Relaxed structures from a DFT study of SiMe3(NMe2) adsorbed on bare monoclinic ZrO2(-111)

They can include metastable forms and reference structures, such as a clean host or a free molecule. Learned potentials proposed many of the starting structures, and made any amorphous part.

A slab (C5H15NO72SiZr36), relaxed in r2SCAN+rVV10 with the first 36 atoms held:
130
Lattice="11.9703 0 0 -4.9808 11.1149 0 0 0 30" pbc="T T F"
O 8.003 3.232 5
O 2.352 6.937 5
O -3.298 10.642 5
O 10.682 0.442 5.446
O 5.032 4.147 5.446
O -0.619 7.852 5.446
O 4.436 0.532 5.537
O -1.214 4.237 5.537
O 5.106 7.942 5.537
O 8.232 0.659 5.926
Zr 9.528 2.347 5.899
O 2.582 4.364 5.926
Zr 3.877 6.052 5.899
O -3.069 8.069 5.926
Zr -1.773 9.757 5.899
O 1.8 2.027 6.142
O 8.12 5.732 6.142
O 2.47 9.437 6.142
Zr 3.832 2.599 6.155
Zr -1.819 6.304 6.155
Zr 4.501 10.009 6.155
Zr 6.307 0.128 6.431
Zr 0.589 0.353 6.428
Zr 0.657 3.833 6.431
Zr 6.909 4.058 6.428
Zr 6.976 7.538 6.431
Zr 1.258 7.763 6.428
O 5.876 2.143 6.948
O 0.226 5.848 6.948
O 6.546 9.553 6.948
O -0.562 2.257 7.149
O 5.758 5.962 7.149
O 0.108 9.667 7.149
O 8.593 3.098 7.498
O 2.943 6.803 7.498
O -2.708 10.508 7.498
O 3.773 2.947 8.139
O -1.878 6.653 8.138
O 4.447 10.365 8.137
O 6.69 0.219 8.515
O 1.044 3.918 8.51
O 7.363 7.622 8.51
O 0.242 0.301 8.739
O 6.561 4.007 8.734
O 0.909 7.716 8.742
Zr -0.106 5.775 9.046
Zr 6.212 9.477 9.048
Zr 5.542 2.07 9.05
O 4.253 0.471 9.226
O -1.397 4.177 9.207
O 4.923 7.882 9.204
Zr -0.278 2.289 9.284
Zr 6.042 5.993 9.288
Zr 0.388 9.708 9.323
Zr 8.619 3.608 9.518
Zr 2.965 7.317 9.51
Zr -2.679 11.009 9.524
O 9.74 1.721 9.599
O 4.088 5.429 9.595
O -1.571 9.127 9.593
Zr 8.45 0.128 9.752
Zr 2.803 3.835 9.755
Zr -2.853 7.531 9.754
O 1.78 1.887 10.074
O 8.097 5.591 10.072
O 2.452 9.307 10.062
O 7.297 1.98 10.298
O 1.647 5.689 10.29
O -4.005 9.384 10.298
O 4.575 2.959 10.665
O -1.082 6.65 10.665
O 5.237 10.35 10.667
O -0.264 2.783 11.309
O 6.062 6.494 11.312
O 0.381 10.15 11.352
O 3.247 7.348 11.649
O 8.905 3.637 11.663
O -2.399 11.04 11.679
O 8.118 0.05 11.85
O 2.459 3.766 11.846
O -3.191 7.449 11.852
Zr 1.43 1.827 12.344
Zr 7.684 2.057 12.376
Zr 7.753 5.54 12.381
Zr 2.03 5.773 12.37
Zr 2.098 9.242 12.352
Zr -3.611 9.465 12.373
Zr -1.14 6.993 12.646
Zr 5.18 10.701 12.648
O 0.218 0.159 12.667
Zr 4.505 3.312 12.651
O 6.546 3.864 12.668
O 0.894 7.561 12.708
O 5.76 1.528 12.916
Zr -1.183 3.54 12.911
O 0.104 5.224 12.871
Zr 5.131 7.256 12.905
O 6.436 8.938 12.89
Zr -0.524 10.969 13.036
O 9.545 1.655 13.289
O 3.296 1.774 13.299
O 3.893 5.378 13.274
O -1.75 9.031 13.282
O -2.343 5.451 13.373
O 3.99 9.153 13.356
O 0.35 2.656 13.806
O 6.652 6.362 13.812
O 1.093 10.081 13.81
H 5.468 3.199 14.958
H -3.028 10.634 15.127
H 7.009 0.418 15.379
H 2.237 1.244 15.411
H 3.703 3.18 15.355
N 3.968 0.008 15.545
H -1.316 9.042 15.632
C 2.519 0.242 15.727
C 4.712 2.987 15.724
H 0.349 9.55 15.923
C -0.692 9.791 16.121
C 6.732 0.783 16.37
Si 4.936 1.261 16.421
H 4.907 3.716 16.516
H 7.35 1.65 16.623
H 2.217 0.089 16.77
H 1.984 11.107 17.086
H -0.895 9.764 17.198
C 4.33 1.339 18.192
H 3.323 1.754 18.266
H 4.335 0.371 18.696
H 4.994 2 18.755

A slab (C5H15NO72SiZr36), relaxed in r2SCAN+rVV10 with the first 36 atoms held:
130
Lattice="11.9703 0 0 -4.9808 11.1149 0 0 0 30" pbc="T T F"
O 8.003 3.232 5
O 2.352 6.937 5
O -3.298 10.642 5
O 10.682 0.442 5.446
O 5.032 4.147 5.446
O -0.619 7.852 5.446
O 4.436 0.532 5.537
O -1.214 4.237 5.537
O 5.106 7.942 5.537
O 8.232 0.659 5.926
Zr 9.528 2.347 5.899
O 2.582 4.364 5.926
Zr 3.877 6.052 5.899
O -3.069 8.069 5.926
Zr -1.773 9.757 5.899
O 1.8 2.027 6.142
O 8.12 5.732 6.142
O 2.47 9.437 6.142
Zr 3.832 2.599 6.155
Zr -1.819 6.304 6.155
Zr 4.501 10.009 6.155
Zr 6.307 0.128 6.431
Zr 0.589 0.353 6.428
Zr 0.657 3.833 6.431
Zr 6.909 4.058 6.428
Zr 6.976 7.538 6.431
Zr 1.258 7.763 6.428
O 5.876 2.143 6.948
O 0.226 5.848 6.948
O 6.546 9.553 6.948
O -0.562 2.257 7.149
O 5.758 5.962 7.149
O 0.108 9.667 7.149
O 8.593 3.098 7.498
O 2.943 6.803 7.498
O -2.708 10.508 7.498
O 3.774 2.954 8.138
O -1.873 6.662 8.137
O 4.445 10.36 8.136
O 6.693 0.215 8.508
O 1.044 3.919 8.511
O 7.362 7.629 8.515
O 0.241 0.301 8.736
O 6.559 4.012 8.745
O 0.911 7.712 8.739
Zr 5.542 2.072 9.049
Zr -0.109 5.773 9.046
Zr 6.215 9.478 9.047
O 4.25 0.471 9.199
O -1.399 4.177 9.197
O 4.922 7.881 9.213
Zr -0.277 2.29 9.287
Zr 6.037 6.005 9.325
Zr 0.392 9.701 9.284
Zr 8.617 3.611 9.512
Zr 2.973 7.311 9.521
Zr -2.682 11.018 9.52
O 9.741 1.722 9.599
O 4.082 5.425 9.606
O -1.559 9.131 9.604
Zr 8.451 0.131 9.747
Zr 2.8 3.825 9.757
Zr -2.85 7.54 9.752
O 1.777 1.886 10.069
O 8.103 5.602 10.065
O 2.448 9.302 10.065
O 7.299 1.982 10.288
O 1.647 5.684 10.295
O -4.005 9.389 10.301
O 4.56 2.932 10.669
O -1.087 6.639 10.667
O 5.24 10.355 10.662
O -0.253 2.802 11.309
O 0.415 10.216 11.306
O 6.043 6.476 11.35
O 8.913 3.641 11.65
O 3.252 7.361 11.679
O -2.395 11.046 11.662
O 8.113 0.059 11.839
O 2.452 3.744 11.854
O -3.182 7.464 11.851
Zr 7.757 5.541 12.341
Zr 2.106 9.249 12.345
Zr 1.437 1.838 12.376
Zr 7.687 2.064 12.367
Zr 2.036 5.771 12.357
Zr -3.62 9.468 12.381
O 0.222 0.166 12.65
O 6.55 3.864 12.636
Zr -1.14 7.003 12.648
O 0.883 7.579 12.64
Zr 5.183 10.718 12.636
Zr 4.508 3.292 12.656
O 5.767 1.529 12.897
Zr -1.182 3.555 12.905
O 0.12 5.242 12.903
O 6.433 8.947 12.949
Zr -0.51 10.956 12.911
Zr 5.121 7.247 13.044
O 3.911 5.335 13.217
O 9.551 1.661 13.276
O -1.754 9.068 13.287
O 3.97 9.198 13.334
O 3.308 1.743 13.369
O -2.332 5.452 13.357
O 0.338 2.66 13.81
O 6.732 6.353 13.818
O 1.013 10.057 13.804
H 5.795 4.159 14.797
H 2.572 7.883 14.993
H 4.115 3.914 15.427
H 2.676 6.133 15.352
N 4.506 7.184 15.515
C 3.034 7.126 15.634
H 4.376 9.285 15.626
C 5.148 4.171 15.677
H 6.016 8.635 15.835
H 7.607 6.504 15.983
C 4.963 8.483 16.073
H 5.512 3.418 16.383
Si 5.274 5.851 16.484
H 2.698 7.328 16.657
C 7.041 6.273 16.885
H 4.834 8.527 17.162
H 7.502 5.404 17.364
H 7.115 7.105 17.587
H 3.322 5.325 17.973
C 4.327 5.733 18.101
H 4.239 6.689 18.622
H 4.868 5.055 18.766

A slab (C5H15NO72SiZr36), relaxed in r2SCAN+rVV10 with the first 36 atoms held:
130
Lattice="11.9703 0 0 -4.9808 11.1149 0 0 0 30" pbc="T T F"
O 8.003 3.232 5
O 2.352 6.937 5
O -3.298 10.642 5
O 10.682 0.442 5.446
O 5.032 4.147 5.446
O -0.619 7.852 5.446
O 4.436 0.532 5.537
O -1.214 4.237 5.537
O 5.106 7.942 5.537
O 8.232 0.659 5.926
Zr 9.528 2.347 5.899
O 2.582 4.364 5.926
Zr 3.877 6.052 5.899
O -3.069 8.069 5.926
Zr -1.773 9.757 5.899
O 1.8 2.027 6.142
O 8.12 5.732 6.142
O 2.47 9.437 6.142
Zr 3.832 2.599 6.155
Zr -1.819 6.304 6.155
Zr 4.501 10.009 6.155
Zr 6.307 0.128 6.431
Zr 0.589 0.353 6.428
Zr 0.657 3.833 6.431
Zr 6.909 4.058 6.428
Zr 6.976 7.538 6.431
Zr 1.258 7.763 6.428
O 5.876 2.143 6.948
O 0.226 5.848 6.948
O 6.546 9.553 6.948
O -0.562 2.257 7.149
O 5.758 5.962 7.149
O 0.108 9.667 7.149
O 8.593 3.098 7.498
O 2.943 6.803 7.498
O -2.708 10.508 7.498
O 3.78 2.954 8.137
O -1.874 6.666 8.137
O 4.442 10.374 8.146
O 6.702 0.215 8.516
O 1.043 3.921 8.506
O 7.359 7.625 8.513
O 0.242 0.304 8.739
O 6.562 4.004 8.739
O 0.913 7.715 8.738
Zr 5.552 2.061 9.05
Zr -0.112 5.772 9.048
Zr 6.191 9.491 9.074
O 4.251 0.474 9.198
O -1.406 4.182 9.185
O 4.916 7.878 9.199
Zr -0.279 2.292 9.283
Zr 6.045 5.997 9.282
Zr 0.396 9.705 9.283
Zr 8.617 3.609 9.516
Zr 2.966 7.311 9.514
Zr -2.682 11.013 9.51
O 9.745 1.728 9.616
O 4.089 5.427 9.598
O -1.56 9.131 9.601
Zr 2.804 3.835 9.746
Zr 8.477 0.117 9.797
Zr -2.856 7.537 9.752
O 1.783 1.892 10.063
O 8.095 5.599 10.067
O 2.448 9.303 10.085
O 7.304 1.974 10.312
O 1.641 5.678 10.293
O -4.003 9.388 10.294
O 4.571 2.947 10.664
O -1.093 6.639 10.672
O 5.224 10.336 10.702
O -0.237 2.852 11.288
O 6.066 6.508 11.308
O 0.412 10.214 11.3
O 3.245 7.331 11.643
O 8.895 3.661 11.658
O -2.391 11.055 11.652
O 2.475 3.76 11.849
O 8.123 0.059 11.917
O -3.196 7.465 11.855
Zr 1.448 1.839 12.33
Zr 7.685 2.079 12.385
Zr 7.751 5.553 12.378
Zr 2.03 5.767 12.372
Zr 2.101 9.238 12.351
Zr -3.635 9.481 12.366
O 0.211 0.183 12.586
Zr 4.508 3.295 12.645
Zr -1.148 7.017 12.65
O 0.883 7.579 12.639
O 6.542 3.871 12.696
O 5.744 1.531 12.85
Zr 5.172 10.73 12.793
Zr -1.177 3.57 12.891
O 0.113 5.258 12.924
Zr 5.124 7.255 12.897
O 6.434 8.954 12.944
Zr -0.522 10.961 12.893
O 9.586 1.719 13.256
O 3.898 5.376 13.279
O -1.765 9.076 13.275
O 3.947 9.114 13.34
O 3.303 1.753 13.362
O -2.344 5.466 13.362
O 0.37 2.667 13.774
O 6.65 6.372 13.81
O 0.993 10.057 13.798
H 7.461 0.232 14.812
H 0.273 0.894 15.145
H 7.451 1.986 15.151
H -4.461 10.246 15.237
N 5.491 10.85 15.343
H 5.718 8.751 15.381
H 9.572 3.392 15.54
C 7.702 0.998 15.556
C 6.928 11.09 15.623
H -0.753 2.739 15.694
H 4.094 9.32 15.826
C 5.16 9.522 15.92
C 10.213 2.716 16.118
Si 9.462 1 16.185
H 6.998 0.83 16.376
H 0.132 0.025 16.703
H 5.455 9.467 16.973
H 10.269 3.133 17.127
C 9.403 0.531 18.003
H 3.866 10.727 18.191
H 10.394 0.427 18.453
H 8.892 1.337 18.536

A slab (C5H15NO72SiZr36), relaxed in r2SCAN+rVV10 with the first 36 atoms held:
130
Lattice="11.9703 0 0 -4.9808 11.1149 0 0 0 30" pbc="T T F"
O 8.003 3.232 5
O 2.352 6.937 5
O -3.298 10.642 5
O 10.682 0.442 5.446
O 5.032 4.147 5.446
O -0.619 7.852 5.446
O 4.436 0.532 5.537
O -1.214 4.237 5.537
O 5.106 7.942 5.537
O 8.232 0.659 5.926
Zr 9.528 2.347 5.899
O 2.582 4.364 5.926
Zr 3.877 6.052 5.899
O -3.069 8.069 5.926
Zr -1.773 9.757 5.899
O 1.8 2.027 6.142
O 8.12 5.732 6.142
O 2.47 9.437 6.142
Zr 3.832 2.599 6.155
Zr -1.819 6.304 6.155
Zr 4.501 10.009 6.155
Zr 6.307 0.128 6.431
Zr 0.589 0.353 6.428
Zr 0.657 3.833 6.431
Zr 6.909 4.058 6.428
Zr 6.976 7.538 6.431
Zr 1.258 7.763 6.428
O 5.876 2.143 6.948
O 0.226 5.848 6.948
O 6.546 9.553 6.948
O -0.562 2.257 7.149
O 5.758 5.962 7.149
O 0.108 9.667 7.149
O 8.593 3.098 7.498
O 2.943 6.803 7.498
O -2.708 10.508 7.498
O 3.773 2.956 8.141
O -1.877 6.653 8.136
O 4.443 10.359 8.139
O 6.692 0.213 8.511
O 1.045 3.918 8.513
O 7.36 7.625 8.509
O 0.243 0.302 8.738
O 6.561 4.007 8.737
O 0.911 7.71 8.736
Zr 6.21 9.476 9.05
Zr 5.537 2.071 9.052
Zr -0.104 5.771 9.051
O 4.252 0.472 9.21
O -1.394 4.176 9.223
O 4.919 7.882 9.213
Zr -0.275 2.287 9.29
Zr 6.042 5.995 9.291
Zr 0.391 9.698 9.288
Zr 8.618 3.604 9.514
Zr 2.965 7.306 9.522
Zr -2.684 11.018 9.518
O 9.735 1.718 9.587
O 4.091 5.426 9.604
O -1.566 9.135 9.592
Zr 8.449 0.125 9.755
Zr 2.801 3.831 9.771
Zr -2.852 7.539 9.751
O 1.783 1.893 10.077
O 8.101 5.594 10.069
O 2.447 9.296 10.073
O 7.297 1.978 10.295
O 1.651 5.683 10.305
O -4.006 9.387 10.299
O -1.087 6.672 10.65
O 4.564 2.944 10.674
O 5.241 10.36 10.671
O -0.274 2.733 11.317
O 6.07 6.506 11.311
O 0.406 10.186 11.315
O 8.906 3.636 11.655
O 3.239 7.343 11.674
O -2.405 11.047 11.657
O 8.109 0.045 11.853
O 2.459 3.753 11.88
O -3.183 7.456 11.855
Zr 1.431 1.83 12.383
Zr 7.682 2.057 12.375
Zr 7.761 5.535 12.365
Zr 2.034 5.768 12.407
Zr 2.098 9.244 12.375
Zr -3.617 9.471 12.381
Zr -1.147 6.99 12.634
O 0.226 0.159 12.704
Zr 4.515 3.294 12.67
O 6.552 3.862 12.662
O 0.069 5.217 12.747
O 0.884 7.565 12.695
Zr 5.178 10.708 12.653
O 5.76 1.521 12.878
Zr -1.192 3.545 12.897
Zr 5.138 7.252 12.915
O 6.427 8.939 12.89
Zr -0.523 10.95 12.912
O 3.958 5.358 13.232
O 9.545 1.65 13.28
O -1.754 9.073 13.279
O 3.303 1.732 13.368
O -2.343 5.452 13.373
O 3.974 9.167 13.356
O 0.346 2.691 13.813
O 6.68 6.357 13.803
O 1.006 10.068 13.812
H 1.877 4.641 14.782
H 1.703 6.452 14.861
H 4.776 3.006 15.098
H 5.569 4.625 15.22
C 1.793 5.518 15.434
H 5.254 6.691 15.546
H 3.85 7.809 15.558
C 5.179 3.782 15.791
H 0.835 5.4 15.948
C 4.391 7.04 16.121
H 6.024 3.285 16.286
Si 3.258 5.641 16.631
N 4.178 4.177 16.748
H 3.106 2.34 16.762
H 4.804 7.536 17.003
C 3.627 3.028 17.446
H 4.427 2.463 17.938
H 2.922 3.342 18.215
C 2.534 6.028 18.309
H 2.073 7.02 18.275
H 1.756 5.326 18.613
H 3.303 6.044 19.083

The free adsorbate (C5H15NSi), relaxed in r2SCAN+rVV10:
22
C5H15NSi
Si 0.409 0.477 0.14
C 2.208 -0.015 0.02
H 2.486 -0.27 -1.005
H 2.838 0.818 0.338
H 2.453 -0.866 0.659
C 0.129 2.087 -0.768
H 0.804 2.854 -0.38
H -0.887 2.466 -0.648
H 0.325 1.977 -1.836
C -0.04 0.723 1.945
H -1.089 1.011 2.056
H 0.565 1.508 2.408
H 0.113 -0.193 2.521
C -0.239 -2.161 -0.418
N -0.548 -0.759 -0.613
C -1.972 -0.546 -0.782
H 0.838 -2.312 -0.343
H -0.598 -2.75 -1.27
H -0.707 -2.58 0.488
H -2.187 0.509 -0.956
H -2.558 -0.872 0.092
H -2.342 -1.106 -1.649
